Relaxed crystal structures

ErPdAl (Pnma), relaxed in r2SCAN:
{"group": "Pnma", "cell": {"a": 6.804, "b": 4.396, "c": 7.716}, "sites": [["Er", "4c", 0.0335, 0.25, 0.1798], ["Pd", "4c", 0.2685, 0.25, 0.8807], ["Al", "4c", 0.142, 0.25, 0.5614]]}

NdPdSn (Pnma), relaxed in r2SCAN:
{"group": "Pnma", "cell": {"a": 7.511, "b": 4.703, "c": 7.987}, "sites": [["Nd", "4c", 0.0119, 0.25, 0.2034], ["Pd", "4c", 0.3015, 0.25, 0.9165], ["Sn", "4c", 0.19, 0.25, 0.5881]]}

Ba8Pd8Zn8H (Cm), no spin, relaxed in r2SCAN:
{"group": "Cm", "cell": {"a": 15.514, "b": 9.008, "c": 8.811, "beta": 87.75}, "sites": [["Ba", "2a", 0.0064, 0, 0.2047], ["Ba", "2a", 0.5064, 0, 0.1933], ["Ba", "2a", 0.2734, 0, 0.305], ["Ba", "2a", 0.7715, 0, 0.3083], ["Ba", "4b", 0.5149, 0.2528, 0.8171], ["Ba", "4b", 0.2486, 0.2502, 0.7017], ["Pd", "2a", 0.1782, 0, 0.9508], ["Pd", "2a", 0.6909, 0, 0.9773], ["Pd", "2a", 0.4119, 0, 0.6168], ["Pd", "2a", 0.912, 0, 0.6114], ["Pd", "4b", 0.3314, 0.2513, 0.0391], ["Pd", "4b", 0.1095, 0.2497, 0.3989], ["Zn", "2a", 0.0824, 0, 0.5425], ["Zn", "2a", 0.577, 0, 0.536], ["Zn", "2a", 0.3509, 0, 0.9109], ["Zn", "2a", 0.8553, 0, 0.9052], ["Zn", "4b", 0.4437, 0.2486, 0.4764], ["Zn", "4b", 0.1674, 0.2455, 0.104], ["H", "2a", 0.1303, 0, 0.767]]}

Ca8Pd8Zn8H (Cm), no spin, relaxed in r2SCAN:
{"group": "Cm", "cell": {"a": 14.36, "b": 8.822, "c": 7.603, "beta": 90.03}, "sites": [["Ca", "2a", 0.0064, 0, 0.2047], ["Ca", "2a", 0.5095, 0, 0.1984], ["Ca", "2a", 0.2598, 0, 0.3125], ["Ca", "2a", 0.7585, 0, 0.3143], ["Ca", "4b", 0.4993, 0.2504, 0.8129], ["Ca", "4b", 0.2507, 0.2499, 0.6999], ["Pd", "2a", 0.1528, 0, 0.9118], ["Pd", "2a", 0.6534, 0, 0.908], ["Pd", "2a", 0.4053, 0, 0.6038], ["Pd", "2a", 0.9017, 0, 0.5989], ["Pd", "4b", 0.3542, 0.2497, 0.1052], ["Pd", "4b", 0.1046, 0.251, 0.4094], ["Zn", "2a", 0.0917, 0, 0.5802], ["Zn", "2a", 0.5895, 0, 0.5871], ["Zn", "2a", 0.3371, 0, 0.9242], ["Zn", "2a", 0.8387, 0, 0.9256], ["Zn", "4b", 0.4191, 0.2486, 0.426], ["Zn", "4b", 0.1707, 0.2521, 0.0893], ["H", "2a", 0.0345, 0, 0.9032]]}

CaPdZn (Pnma), relaxed in BEEF-vdW:
{"group": "Pnma", "cell": {"a": 7.182, "b": 4.501, "c": 7.843}, "sites": [["Ca", "4c", 0.0106, 0.25, 0.1961], ["Pd", "4c", 0.2913, 0.25, 0.9006], ["Zn", "4c", 0.1727, 0.25, 0.5786]]}

DyPdAl (Pnma), relaxed in r2SCAN:
{"group": "Pnma", "cell": {"a": 6.873, "b": 4.429, "c": 7.729}, "sites": [["Dy", "4c", 0.0346, 0.25, 0.1795], ["Pd", "4c", 0.2713, 0.25, 0.8814], ["Al", "4c", 0.1421, 0.25, 0.562]]}

BaPdZn (P21/m), no spin, relaxed in r2SCAN:
{"group": "P2_1/m", "cell": {"a": 7.763, "b": 4.527, "c": 8.773, "beta": 92.37}, "sites": [["Ba", "2e", 0.0094, 0.25, 0.1899], ["Ba", "2e", 0.4782, 0.25, 0.3015], ["Pd", "2e", 0.1959, 0.25, 0.6075], ["Pd", "2e", 0.6414, 0.25, 0.9674], ["Zn", "2e", 0.3108, 0.25, 0.9015], ["Zn", "2e", 0.8641, 0.25, 0.5316]]}
